Relaxed structures from a DFT study of these cases:
- MoO2Cl2 adsorbed on a full inhibitor layer of bis(dimethylamino)dimethylsilane (bound by SiMe2(NMe2)2 → SiC6H17N2* + ½ H2; 1.9 per nm²) on bare Ru(0001)
- the reaction MoO2Cl2 → MoOCl2* + O* at a full inhibitor layer of bis(dimethylamino)dimethylsilane (bound by SiMe2(NMe2)2 → SiC6H17N2* + ½ H2; 1.9 per nm²) on bare Ru(0001)
- the reaction MoO2Cl2 → MoO2Cl2* (between the inhibitors) at a full inhibitor layer of bis(dimethylamino)dimethylsilane (bound by SiMe2(NMe2)2 → SiC6H17N2* + ½ H2; 1.9 per nm²) on bare Ru(0001)
- the reaction MoO2Cl2 → MoO2Cl* + Cl* at a full inhibitor layer of bis(dimethylamino)dimethylsilane (bound by SiMe2(NMe2)2 → SiC6H17N2* + ½ H2; 1.9 per nm²) on bare Ru(0001)
- the reaction [C6H17N2Si]* + MoO2Cl2 → Cl* + [C6H17N2Si]MoO2Cl* at a full inhibitor layer of bis(dimethylamino)dimethylsilane (bound by SiMe2(NMe2)2 → SiC6H17N2* + ½ H2; 1.9 per nm²) on bare Ru(0001)
- MoO2Cl2 adsorbed on a full inhibitor layer of bis(dimethylamino)dimethylsilane (bound by SiMe2(NMe2)2 → SiC6H17N2* + ½ H2; 1.9 per nm²), less one molecule per cell, on bare Ru(0001)
- the reaction MoO2Cl2 → MoO2Cl* + Cl* at a full inhibitor layer of bis(dimethylamino)dimethylsilane (bound by SiMe2(NMe2)2 → SiC6H17N2* + ½ H2; 1.9 per nm²), less one molecule per cell, on bare Ru(0001)

They can include metastable forms and reference structures, such as a clean host or a free molecule. Learned potentials proposed many of the starting structures, and made any amorphous part.

A slab (C18Cl2H51MoN6O2Ru100Si3), relaxed in r2SCAN+rVV10 with the first 50 atoms held:
183
Lattice="13.485 0 0 -6.7425 11.6784 0 0 0 27.5" pbc="T T F"
Ru 0 1.557 6
Ru 2.697 1.557 6
Ru 5.394 1.557 6
Ru 8.091 1.557 6
Ru 10.788 1.557 6
Ru -1.349 3.893 6
Ru 1.348 3.893 6
Ru 4.045 3.893 6
Ru 6.742 3.893 6
Ru 9.439 3.893 6
Ru -2.697 6.229 6
Ru 0 6.229 6
Ru 2.697 6.229 6
Ru 5.394 6.229 6
Ru 8.091 6.229 6
Ru -4.046 8.564 6
Ru -1.349 8.564 6
Ru 1.348 8.564 6
Ru 4.045 8.564 6
Ru 6.742 8.564 6
Ru -5.394 10.9 6
Ru -2.697 10.9 6
Ru 0 10.9 6
Ru 2.697 10.9 6
Ru 5.394 10.9 6
Ru 1.348 0.779 8.126
Ru 4.045 0.779 8.126
Ru 6.742 0.779 8.126
Ru 9.439 0.779 8.126
Ru 12.136 0.779 8.126
Ru 0 3.114 8.126
Ru 2.697 3.114 8.126
Ru 5.394 3.114 8.126
Ru 8.091 3.114 8.126
Ru 10.788 3.114 8.126
Ru -1.349 5.45 8.126
Ru 1.348 5.45 8.126
Ru 4.045 5.45 8.126
Ru 6.742 5.45 8.126
Ru 9.439 5.45 8.126
Ru -2.697 7.786 8.126
Ru 0 7.786 8.126
Ru 2.697 7.786 8.126
Ru 5.394 7.786 8.126
Ru 8.091 7.786 8.126
Ru -4.046 10.121 8.126
Ru -1.349 10.121 8.126
Ru 1.348 10.121 8.126
Ru 4.045 10.121 8.126
Ru 6.742 10.121 8.126
Ru -0.013 1.541 10.247
Ru 2.709 1.546 10.247
Ru 10.8 1.548 10.25
Ru 8.088 1.557 10.243
Ru 1.351 3.9 10.241
Ru -2.699 6.238 10.236
Ru 2.709 6.226 10.249
Ru -4.046 8.576 10.236
Ru 1.349 8.564 10.246
Ru 4.049 8.566 10.249
Ru 6.744 8.569 10.249
Ru 2.699 10.899 10.247
Ru 5.393 10.899 10.225
Ru 5.393 1.561 10.253
Ru -1.353 3.893 10.258
Ru 4.072 3.899 10.269
Ru 6.735 3.898 10.276
Ru 9.431 3.893 10.263
Ru -0.006 6.229 10.258
Ru 5.402 6.223 10.254
Ru 8.086 6.231 10.252
Ru -1.338 8.572 10.263
Ru -5.398 10.902 10.259
Ru -2.686 10.903 10.265
Ru -0.017 10.887 10.271
Ru 6.754 0.744 12.287
Ru 1.368 0.779 12.305
Ru 4.072 0.756 12.291
Ru 9.398 0.753 12.284
Ru 0.034 3.124 12.267
Ru 2.703 3.095 12.266
Ru 8.108 3.095 12.282
Ru 10.762 3.073 12.329
Ru 9.43 5.444 12.282
Ru -1.402 5.461 12.307
Ru 1.35 5.465 12.273
Ru -2.694 7.74 12.298
Ru 2.733 7.819 12.271
Ru 5.391 7.83 12.284
Ru 8.094 7.828 12.268
Ru -4.075 10.118 12.291
Ru 1.375 10.142 12.287
Ru 4.043 10.121 12.288
Ru 6.733 10.118 12.29
Ru 12.066 0.793 12.381
Ru 5.426 3.084 12.391
Ru 4.026 5.463 12.351
Ru 6.768 5.499 12.395
Ru 0.075 7.768 12.355
Ru -1.387 10.101 12.424
C 11.652 1.827 14.245
Cl 1.403 2.398 14.25
H -1.739 5.813 14.244
C -2.366 6.76 14.167
H 10.727 2.51 14.252
H -0.997 2.487 14.507
C 3.814 5.357 14.492
H 1.533 5.913 14.479
H 7.723 2.92 14.629
H 5.387 7.454 14.588
N 0.315 7.62 14.646
H 4.362 1.312 14.724
N 5.598 3.028 14.684
N 6.703 5.769 14.711
H -3.288 6.466 14.669
H 7.114 7.842 14.736
H -3.782 9.194 14.703
H 1.262 9.516 14.718
H 0.406 0.011 14.825
H 6.891 1.376 14.778
H 2.998 4.693 14.791
H 2.347 8.144 14.833
N -1.716 9.713 14.798
H 8.533 4.709 14.907
H 3.587 6.338 14.92
H -3.456 10.929 14.87
H -0.112 5.54 15.023
H 6.202 10.206 15.026
C 6.869 2.421 15.103
C 0.695 6.261 15.098
C 6.328 7.157 15.073
Si -1.363 7.98 15.111
C 1.365 8.521 15.148
H 0.033 10.877 15.115
Si 5.342 4.716 15.213
C -3.134 9.933 15.192
H 8.926 0.482 15.294
C 4.513 2.23 15.307
H 3.574 2.772 15.308
H 3.164 10.715 15.298
C 7.975 5.496 15.412
H 8.577 6.404 15.39
C -0.901 10.645 15.618
C 6.757 10.991 15.56
H -1.454 11.569 15.741
Si 11.27 0.982 15.833
C 2.975 11.642 15.847
H -1.762 3.906 15.862
H 1.048 6.273 16.137
H -5.889 10.547 16.099
H 6.989 2.455 16.197
H 6.206 7.271 16.161
H 1.349 8.582 16.246
H 4.764 1.969 16.341
H 10.014 3.799 16.346
H -3.262 9.87 16.28
N 12.62 0.006 16.522
H 7.814 5.232 16.465
H -0.699 10.246 16.619
C 11.05 3.641 16.673
H 2.61 11.397 16.847
C -1.531 7.674 16.958
H 4.953 9.838 17.028
N 11.257 2.247 17.105
C 5.311 4.674 17.097
O 1.7 1.048 17.174
H -1.265 6.633 17.16
O 0.375 3.533 17.277
H -2.565 7.809 17.286
H 4.363 4.239 17.42
Mo 0.226 1.844 17.509
H -2.227 4.306 17.513
H 5.352 5.682 17.516
C 5.458 10.676 17.525
H 6.112 4.095 17.564
H -0.901 8.299 17.594
H 9.314 2.181 17.963
H 6.344 10.3 18.04
C 10.36 2.016 18.253
H 4.796 11.103 18.272
H 10.458 1.007 18.645
H 10.613 2.704 19.061
Cl -0.3 1.38 19.717

A slab (C18H51N6Ru100Si3), relaxed in r2SCAN+rVV10 with the first 50 atoms held:
178
Lattice="13.485 0 0 -6.7425 11.6784 0 0 0 25" pbc="T T F"
Ru 0 1.557 6
Ru 2.697 1.557 6
Ru 5.394 1.557 6
Ru 8.091 1.557 6
Ru 10.788 1.557 6
Ru -1.349 3.893 6
Ru 1.348 3.893 6
Ru 4.045 3.893 6
Ru 6.742 3.893 6
Ru 9.439 3.893 6
Ru -2.697 6.229 6
Ru 0 6.229 6
Ru 2.697 6.229 6
Ru 5.394 6.229 6
Ru 8.091 6.229 6
Ru -4.046 8.564 6
Ru -1.349 8.564 6
Ru 1.348 8.564 6
Ru 4.045 8.564 6
Ru 6.742 8.564 6
Ru -5.394 10.9 6
Ru -2.697 10.9 6
Ru 0 10.9 6
Ru 2.697 10.9 6
Ru 5.394 10.9 6
Ru 1.348 0.779 8.126
Ru 4.045 0.779 8.126
Ru 6.742 0.779 8.126
Ru 9.439 0.779 8.126
Ru 12.136 0.779 8.126
Ru 0 3.114 8.126
Ru 2.697 3.114 8.126
Ru 5.394 3.114 8.126
Ru 8.091 3.114 8.126
Ru 10.788 3.114 8.126
Ru -1.349 5.45 8.126
Ru 1.348 5.45 8.126
Ru 4.045 5.45 8.126
Ru 6.742 5.45 8.126
Ru 9.439 5.45 8.126
Ru -2.697 7.786 8.126
Ru 0 7.786 8.126
Ru 2.697 7.786 8.126
Ru 5.394 7.786 8.126
Ru 8.091 7.786 8.126
Ru -4.046 10.121 8.126
Ru -1.349 10.121 8.126
Ru 1.348 10.121 8.126
Ru 4.045 10.121 8.126
Ru 6.742 10.121 8.126
Ru 10.792 1.548 10.247
Ru 5.393 1.557 10.248
Ru 8.09 1.558 10.248
Ru -1.344 3.894 10.248
Ru -2.698 6.235 10.236
Ru 2.704 6.227 10.25
Ru -4.051 8.571 10.232
Ru 1.35 8.566 10.247
Ru 6.744 8.565 10.245
Ru -5.403 10.902 10.249
Ru 5.393 10.897 10.221
Ru -0.007 1.549 10.252
Ru 2.697 1.555 10.253
Ru 1.351 3.892 10.252
Ru 4.057 3.892 10.259
Ru 6.733 3.897 10.272
Ru 9.428 3.892 10.25
Ru -0.003 6.227 10.262
Ru 5.4 6.218 10.256
Ru 8.084 6.232 10.252
Ru -1.339 8.574 10.264
Ru 4.049 8.564 10.251
Ru -2.684 10.902 10.264
Ru -0.015 10.89 10.277
Ru 2.701 10.902 10.252
Ru 1.38 0.759 12.301
Ru 4.034 0.769 12.285
Ru 6.762 0.756 12.293
Ru 9.398 0.766 12.298
Ru 0.017 3.091 12.327
Ru 2.677 3.09 12.278
Ru 8.115 3.091 12.281
Ru 10.779 3.092 12.317
Ru 1.35 5.432 12.277
Ru 9.428 5.439 12.274
Ru -1.391 5.471 12.312
Ru -2.69 7.737 12.293
Ru 2.73 7.813 12.27
Ru 5.396 7.829 12.282
Ru 8.089 7.825 12.271
Ru -4.083 10.128 12.284
Ru 1.383 10.149 12.29
Ru 4.057 10.127 12.29
Ru 6.736 10.121 12.292
Ru 12.13 0.813 12.364
Ru 5.399 3.082 12.377
Ru 4.016 5.463 12.356
Ru 6.772 5.481 12.395
Ru 0.079 7.779 12.355
Ru -1.384 10.111 12.419
C 12.1 2.184 14.016
H 11.225 2.94 14.161
C -2.338 6.792 14.183
H -0.459 2.823 14.256
H -1.733 5.834 14.272
C 3.834 5.448 14.505
N 5.424 3.002 14.648
H 1.596 6.06 14.561
H -3.806 9.124 14.647
H 1.08 1.029 14.714
H 4.172 1.305 14.661
H 6.621 1.272 14.701
N 6.756 5.666 14.713
H -3.276 6.523 14.669
H 5.56 7.442 14.662
N 0.331 7.725 14.658
H 1.242 9.647 14.662
H 7.526 2.764 14.833
H 2.983 4.839 14.823
H 7.306 7.706 14.753
H 2.351 8.3 14.84
N -1.768 9.731 14.824
H -3.547 10.87 14.777
H 3.31 2.819 14.866
H 8.504 4.454 14.887
H 3.673 6.452 14.91
C 4.225 2.292 15.14
C 6.603 2.274 15.144
H -0.049 5.652 15.051
C 6.488 7.07 15.112
Si -1.354 8.021 15.125
C 1.36 8.667 15.131
C -3.206 9.896 15.145
H 4.677 10.643 15.116
Si 5.325 4.705 15.197
C 0.74 6.392 15.152
H 3.135 11.481 15.153
H -0.038 10.861 15.324
C 8.01 5.283 15.397
H 8.684 6.137 15.37
H -5.771 11.178 15.602
C 1.01 0.596 15.722
Si 11.803 1.322 15.677
C -1.044 10.684 15.691
C 4.101 11.399 15.662
H -1.573 11.631 15.678
H 4.262 2.159 16.232
H 6.582 2.177 16.24
H 1.051 6.445 16.204
H 6.418 7.172 16.206
H 1.334 8.773 16.227
H -3.386 9.852 16.229
H 1.939 0.843 16.254
N -0.128 1.13 16.434
H 10.784 4.518 16.45
H -1.055 3.851 16.504
H 7.839 5.034 16.451
N 10.918 2.414 16.682
H -1.007 10.34 16.733
H 3.937 11.04 16.685
C -2.062 3.749 16.914
H 9.228 1.217 17.001
H 8.902 2.952 16.971
C -1.494 7.722 16.981
C 5.313 4.633 17.085
H -1.37 6.655 17.178
C 9.628 2.19 17.285
H 4.35 4.238 17.419
H -2.483 8.001 17.354
H 6.095 4.015 17.535
H 5.403 5.634 17.512
H -0.753 8.255 17.582
C -0.127 0.704 17.823
H 6.589 11.285 17.93
H -2.005 3.974 17.99
H 0.78 1.062 18.327
H 12.493 1.119 18.344
H 9.681 2.23 18.385

A slab (C18Cl2H51MoN6O2Ru100Si3, net moment 1 μB), relaxed in r2SCAN+rVV10 with the first 50 atoms held:
183
Lattice="13.485 0 0 -6.7425 11.6784 0 0 0 27.5" pbc="T T F"
Ru 0 1.557 6
Ru 2.697 1.557 6
Ru 5.394 1.557 6
Ru 8.091 1.557 6
Ru 10.788 1.557 6
Ru -1.349 3.893 6
Ru 1.348 3.893 6
Ru 4.045 3.893 6
Ru 6.742 3.893 6
Ru 9.439 3.893 6
Ru -2.697 6.229 6
Ru 0 6.229 6
Ru 2.697 6.229 6
Ru 5.394 6.229 6
Ru 8.091 6.229 6
Ru -4.046 8.564 6
Ru -1.349 8.564 6
Ru 1.348 8.564 6
Ru 4.045 8.564 6
Ru 6.742 8.564 6
Ru -5.394 10.9 6
Ru -2.697 10.9 6
Ru 0 10.9 6
Ru 2.697 10.9 6
Ru 5.394 10.9 6
Ru 1.348 0.779 8.126
Ru 4.045 0.779 8.126
Ru 6.742 0.779 8.126
Ru 9.439 0.779 8.126
Ru 12.136 0.779 8.126
Ru 0 3.114 8.126
Ru 2.697 3.114 8.126
Ru 5.394 3.114 8.126
Ru 8.091 3.114 8.126
Ru 10.788 3.114 8.126
Ru -1.349 5.45 8.126
Ru 1.348 5.45 8.126
Ru 4.045 5.45 8.126
Ru 6.742 5.45 8.126
Ru 9.439 5.45 8.126
Ru -2.697 7.786 8.126
Ru 0 7.786 8.126
Ru 2.697 7.786 8.126
Ru 5.394 7.786 8.126
Ru 8.091 7.786 8.126
Ru -4.046 10.121 8.126
Ru -1.349 10.121 8.126
Ru 1.348 10.121 8.126
Ru 4.045 10.121 8.126
Ru 6.742 10.121 8.126
Ru -0.013 1.541 10.247
Ru 2.71 1.546 10.246
Ru 8.088 1.558 10.243
Ru 1.351 3.901 10.24
Ru -2.699 6.239 10.237
Ru 2.709 6.227 10.25
Ru -4.046 8.576 10.237
Ru 1.349 8.564 10.246
Ru 4.05 8.565 10.249
Ru 6.744 8.569 10.249
Ru 2.7 10.899 10.247
Ru 5.393 10.899 10.225
Ru 10.8 1.548 10.25
Ru 5.393 1.561 10.253
Ru -1.354 3.892 10.258
Ru 4.072 3.9 10.269
Ru 6.736 3.898 10.276
Ru 9.431 3.893 10.263
Ru -0.007 6.229 10.257
Ru 5.402 6.223 10.254
Ru 8.086 6.231 10.253
Ru -1.338 8.573 10.263
Ru -5.398 10.902 10.259
Ru -2.686 10.903 10.265
Ru -0.017 10.888 10.271
Ru 6.754 0.745 12.287
Ru 1.369 0.78 12.304
Ru 4.072 0.756 12.291
Ru 9.398 0.752 12.284
Ru 0.034 3.125 12.265
Ru 2.703 3.095 12.262
Ru 8.108 3.095 12.282
Ru 10.763 3.071 12.331
Ru 9.43 5.444 12.282
Ru -1.402 5.46 12.306
Ru 1.35 5.465 12.273
Ru -2.694 7.741 12.298
Ru 2.733 7.821 12.272
Ru 5.391 7.83 12.285
Ru 8.094 7.828 12.268
Ru -4.074 10.118 12.291
Ru 1.374 10.141 12.287
Ru 4.044 10.122 12.288
Ru 6.733 10.118 12.291
Ru 12.066 0.793 12.381
Ru 5.426 3.085 12.391
Ru 4.027 5.463 12.351
Ru 6.769 5.498 12.396
Ru 0.074 7.768 12.353
Ru -1.386 10.101 12.425
C 11.656 1.825 14.246
Cl 1.41 2.407 14.239
H -1.745 5.811 14.246
C -2.367 6.76 14.167
H 10.73 2.506 14.253
H -0.994 2.486 14.506
C 3.816 5.36 14.491
H 1.528 5.905 14.469
H 7.721 2.918 14.627
H 5.396 7.455 14.588
N 0.315 7.616 14.643
H 4.355 1.315 14.721
N 5.595 3.028 14.683
N 6.706 5.764 14.711
H -3.291 6.469 14.667
H 7.125 7.836 14.735
H -3.782 9.195 14.705
H 1.265 9.512 14.72
H 0.41 0.005 14.833
H 6.888 1.375 14.774
H 3 4.697 14.791
H 2.348 8.138 14.827
N -1.714 9.712 14.796
H 8.538 4.704 14.904
H 3.59 6.341 14.918
H -3.453 10.93 14.871
H -0.116 5.537 15.022
H 6.199 10.201 15.016
C 6.867 2.42 15.1
C 0.694 6.256 15.092
C 6.337 7.154 15.073
Si -1.362 7.979 15.113
C 1.367 8.515 15.145
H 0.039 10.87 15.116
Si 5.342 4.716 15.216
C -3.132 9.934 15.192
H 8.93 0.504 15.288
C 4.511 2.23 15.307
H 3.573 2.774 15.315
H 3.151 10.726 15.297
C 7.977 5.487 15.414
H 8.578 6.395 15.403
C -0.899 10.644 15.615
C 6.753 10.981 15.56
H -1.449 11.57 15.733
Si 11.276 0.98 15.84
C 2.97 11.656 15.844
H -1.742 3.907 15.861
H 1.052 6.265 16.128
H -5.896 10.53 16.099
H 6.989 2.452 16.194
H 6.216 7.27 16.16
H 1.355 8.571 16.244
H 4.765 1.964 16.339
H 10.031 3.804 16.338
H -3.259 9.872 16.281
H 7.814 5.213 16.464
N 5.873 11.669 16.523
H -0.703 10.248 16.619
C 11.065 3.644 16.669
H 2.598 11.415 16.842
C -1.529 7.673 16.958
H 4.93 9.825 17.006
O 1.724 1.043 17.139
N 11.268 2.25 17.103
C 5.306 4.674 17.098
H -1.259 6.633 17.161
O 0.383 3.548 17.325
H -2.564 7.804 17.285
H 4.354 4.244 17.418
Mo 0.257 1.846 17.505
H -2.212 4.309 17.51
H 5.35 5.682 17.518
C 5.44 10.654 17.512
H 6.101 4.09 17.567
H -0.902 8.3 17.595
H 9.33 2.192 17.973
H 6.321 10.267 18.028
C 10.378 2.022 18.256
H 4.78 11.079 18.262
H 10.476 1.014 18.648
H 10.639 2.71 19.062
Cl -0.297 1.296 19.701

A slab (C12Cl2H34MoN4O2Ru100Si2), relaxed in r2SCAN+rVV10 with the first 50 atoms held:
157
Lattice="13.485 0 0 -6.7425 11.6784 0 0 0 25" pbc="T T F"
Ru 0 1.557 6
Ru 2.697 1.557 6
Ru 5.394 1.557 6
Ru 8.091 1.557 6
Ru 10.788 1.557 6
Ru -1.349 3.893 6
Ru 1.348 3.893 6
Ru 4.045 3.893 6
Ru 6.742 3.893 6
Ru 9.439 3.893 6
Ru -2.697 6.229 6
Ru 0 6.229 6
Ru 2.697 6.229 6
Ru 5.394 6.229 6
Ru 8.091 6.229 6
Ru -4.046 8.564 6
Ru -1.349 8.564 6
Ru 1.348 8.564 6
Ru 4.045 8.564 6
Ru 6.742 8.564 6
Ru -5.394 10.9 6
Ru -2.697 10.9 6
Ru 0 10.9 6
Ru 2.697 10.9 6
Ru 5.394 10.9 6
Ru 1.348 0.779 8.126
Ru 4.045 0.779 8.126
Ru 6.742 0.779 8.126
Ru 9.439 0.779 8.126
Ru 12.136 0.779 8.126
Ru 0 3.114 8.126
Ru 2.697 3.114 8.126
Ru 5.394 3.114 8.126
Ru 8.091 3.114 8.126
Ru 10.788 3.114 8.126
Ru -1.349 5.45 8.126
Ru 1.348 5.45 8.126
Ru 4.045 5.45 8.126
Ru 6.742 5.45 8.126
Ru 9.439 5.45 8.126
Ru -2.697 7.786 8.126
Ru 0 7.786 8.126
Ru 2.697 7.786 8.126
Ru 5.394 7.786 8.126
Ru 8.091 7.786 8.126
Ru -4.046 10.121 8.126
Ru -1.349 10.121 8.126
Ru 1.348 10.121 8.126
Ru 4.045 10.121 8.126
Ru 6.742 10.121 8.126
Ru 5.393 1.561 10.242
Ru 8.082 1.555 10.247
Ru 10.801 1.556 10.245
Ru 2.705 6.222 10.242
Ru 5.401 6.217 10.249
Ru 8.088 6.227 10.245
Ru -1.352 8.575 10.244
Ru -5.394 10.903 10.239
Ru 2.694 10.898 10.244
Ru 5.393 10.905 10.241
Ru -0.009 1.56 10.269
Ru 2.693 1.558 10.256
Ru -1.342 3.877 10.252
Ru 1.345 3.884 10.261
Ru 4.058 3.89 10.257
Ru 6.729 3.902 10.276
Ru 9.444 3.889 10.258
Ru -2.694 6.242 10.263
Ru -0.004 6.243 10.261
Ru -4.034 8.568 10.263
Ru 1.341 8.563 10.259
Ru 4.044 8.565 10.26
Ru 6.743 8.569 10.25
Ru -2.684 10.895 10.261
Ru -0.014 10.888 10.262
Ru 1.387 0.766 12.283
Ru 4.005 0.784 12.283
Ru 6.778 0.769 12.276
Ru 9.404 0.757 12.262
Ru 2.684 3.091 12.28
Ru 8.092 3.108 12.274
Ru 10.736 3.104 12.328
Ru -1.354 5.414 12.278
Ru 1.366 5.445 12.264
Ru 9.433 5.437 12.274
Ru 4.015 5.47 12.338
Ru 2.71 7.807 12.285
Ru 5.391 7.824 12.276
Ru 8.087 7.83 12.27
Ru 1.4 10.146 12.293
Ru 4.028 10.092 12.281
Ru 6.762 10.107 12.276
Ru -4.1 10.152 12.295
Ru 12.126 0.733 12.375
Ru 0.013 3.114 12.398
Ru 5.396 3.102 12.389
Ru 6.768 5.499 12.386
Ru -2.774 7.743 12.379
Ru 0.086 7.746 12.361
Ru -1.353 10.18 12.442
H -1.409 5.07 14.43
O -2.808 7.331 14.382
O 0.226 7.572 14.399
C 10.389 3.057 14.451
C 3.806 5.623 14.473
H 5.572 7.632 14.501
Mo -1.357 8.414 14.478
N 12.059 0.599 14.639
H 7.564 2.853 14.675
N 5.473 3.141 14.663
N -0.203 3.31 14.682
H 0.339 5.357 14.727
N 6.734 5.826 14.651
H 7.339 7.854 14.663
H 4.151 10.511 14.722
H 0.676 0.285 14.792
H 9.941 0.321 14.79
H 9.513 2.475 14.751
H 2.907 5.12 14.838
H 3.707 6.662 14.811
H 6.435 10.509 14.839
Cl -1.367 10.761 14.809
H 4.307 1.389 14.857
H 6.62 1.393 14.928
H 3.398 2.892 14.873
H 10.266 4.062 14.865
H 8.807 6.139 14.924
C -0.515 4.728 14.981
C 6.484 7.246 14.985
C 4.128 11.533 15.127
H 1.401 2.022 15.2
Si 11.879 2.309 15.172
C 4.31 2.418 15.22
C 6.677 2.457 15.167
H 1.765 3.747 15.184
H 8.281 4.468 15.178
Si 5.308 4.866 15.176
C 6.486 11.552 15.178
C 8.012 5.503 15.329
C 1.016 3.006 15.451
H -0.74 4.895 16.043
H 6.366 7.384 16.069
H 4.129 11.468 16.223
H 4.335 2.4 16.318
H 6.781 2.564 16.256
H 6.493 11.561 16.276
H 7.94 5.703 16.406
H 0.838 3.08 16.531
Cl -1.426 8.215 16.884
C 11.845 2.285 17.052
C 5.324 4.865 17.058
H 10.89 1.878 17.393
H -1.58 3.303 17.445
H 4.395 4.435 17.439
H 5.36 5.892 17.429
H -0.846 1.704 17.524
H 6.155 4.324 17.515

A slab (C12Cl2H34MoN4O2Ru100Si2), relaxed in r2SCAN+rVV10 with the first 50 atoms held:
157
Lattice="13.485 0 0 -6.7425 11.6784 0 0 0 25" pbc="T T F"
Ru 0 1.557 6
Ru 2.697 1.557 6
Ru 5.394 1.557 6
Ru 8.091 1.557 6
Ru 10.788 1.557 6
Ru -1.349 3.893 6
Ru 1.348 3.893 6
Ru 4.045 3.893 6
Ru 6.742 3.893 6
Ru 9.439 3.893 6
Ru -2.697 6.229 6
Ru 0 6.229 6
Ru 2.697 6.229 6
Ru 5.394 6.229 6
Ru 8.091 6.229 6
Ru -4.046 8.564 6
Ru -1.349 8.564 6
Ru 1.348 8.564 6
Ru 4.045 8.564 6
Ru 6.742 8.564 6
Ru -5.394 10.9 6
Ru -2.697 10.9 6
Ru 0 10.9 6
Ru 2.697 10.9 6
Ru 5.394 10.9 6
Ru 1.348 0.779 8.126
Ru 4.045 0.779 8.126
Ru 6.742 0.779 8.126
Ru 9.439 0.779 8.126
Ru 12.136 0.779 8.126
Ru 0 3.114 8.126
Ru 2.697 3.114 8.126
Ru 5.394 3.114 8.126
Ru 8.091 3.114 8.126
Ru 10.788 3.114 8.126
Ru -1.349 5.45 8.126
Ru 1.348 5.45 8.126
Ru 4.045 5.45 8.126
Ru 6.742 5.45 8.126
Ru 9.439 5.45 8.126
Ru -2.697 7.786 8.126
Ru 0 7.786 8.126
Ru 2.697 7.786 8.126
Ru 5.394 7.786 8.126
Ru 8.091 7.786 8.126
Ru -4.046 10.121 8.126
Ru -1.349 10.121 8.126
Ru 1.348 10.121 8.126
Ru 4.045 10.121 8.126
Ru 6.742 10.121 8.126
Ru 2.69 1.558 10.247
Ru 8.086 1.557 10.238
Ru 5.4 6.218 10.25
Ru 8.087 6.225 10.248
Ru -1.347 8.57 10.245
Ru -5.403 10.906 10.24
Ru -2.7 10.904 10.229
Ru 0.003 10.897 10.24
Ru 2.7 10.896 10.243
Ru 5.395 10.902 10.246
Ru -0.007 1.561 10.27
Ru 5.397 1.559 10.258
Ru 10.798 1.561 10.257
Ru -1.344 3.879 10.256
Ru 1.346 3.886 10.257
Ru 4.058 3.888 10.261
Ru 6.73 3.899 10.274
Ru 9.445 3.893 10.254
Ru -2.698 6.235 10.27
Ru -0.003 6.231 10.255
Ru 2.706 6.224 10.252
Ru -4.036 8.558 10.268
Ru 1.345 8.564 10.276
Ru 4.043 8.565 10.259
Ru 6.744 8.567 10.252
Ru 1.391 0.771 12.285
Ru 4.028 0.754 12.287
Ru 6.728 0.754 12.284
Ru 9.423 0.778 12.257
Ru 2.683 3.089 12.279
Ru 8.098 3.113 12.271
Ru 10.739 3.112 12.337
Ru -1.356 5.43 12.287
Ru 1.366 5.444 12.264
Ru 9.428 5.443 12.279
Ru 4.021 5.46 12.348
Ru 0.056 7.731 12.349
Ru 2.71 7.782 12.289
Ru 5.387 7.819 12.278
Ru 8.088 7.822 12.274
Ru 1.366 10.141 12.341
Ru 4.055 10.088 12.28
Ru 6.76 10.1 12.28
Ru -4.084 10.154 12.292
Ru -1.378 10.179 12.327
Ru 12.141 0.736 12.365
Ru 0.015 3.124 12.395
Ru 5.398 3.089 12.383
Ru 6.767 5.488 12.385
Ru -2.763 7.766 12.389
O -0.032 7.691 14.404
O -2.82 7.868 14.447
Mo -1.347 8.909 14.439
C 10.419 3.026 14.463
H -1.379 5.084 14.478
C 3.846 5.553 14.492
N 12.107 0.585 14.616
N 5.483 3.045 14.643
N 6.764 5.746 14.647
H 5.625 7.565 14.558
H 4.172 10.508 14.623
H 9.985 0.337 14.735
H 7.573 2.683 14.659
N -0.176 3.312 14.683
H 0.369 5.361 14.725
H 7.392 7.765 14.696
Cl 1.048 10.453 14.71
H 0.721 0.25 14.804
H 4.35 1.269 14.811
H 9.545 2.443 14.772
H 3.403 2.764 14.809
H 2.944 5.054 14.849
H 8.848 6.008 14.838
H 3.762 6.588 14.846
H 6.466 10.481 14.789
H 6.563 1.251 14.878
H 10.296 4.029 14.881
C -0.477 4.728 15.005
C 6.535 7.161 15.022
H 1.426 2.004 15.136
C 6.665 2.311 15.134
H 8.288 4.347 15.108
C 4.16 11.521 15.057
C 4.317 2.304 15.172
Si 11.919 2.287 15.168
H 1.802 3.724 15.181
Si 5.345 4.769 15.174
C 6.519 11.516 15.157
C 8.052 5.389 15.276
C 1.049 2.98 15.429
H -0.662 4.874 16.078
H 6.444 7.271 16.112
H 4.137 11.411 16.15
H 6.764 2.383 16.225
Cl -1.996 10.301 16.212
H 4.321 2.276 16.27
H 6.503 11.494 16.254
H 8.027 5.586 16.356
H 0.885 3.011 16.513
C 11.898 2.232 17.048
C 5.397 4.739 17.055
H 10.942 1.822 17.383
H 4.5 4.258 17.449
H 5.397 5.759 17.446
H -0.795 1.636 17.505
H -1.52 3.241 17.465
H 6.262 4.225 17.48
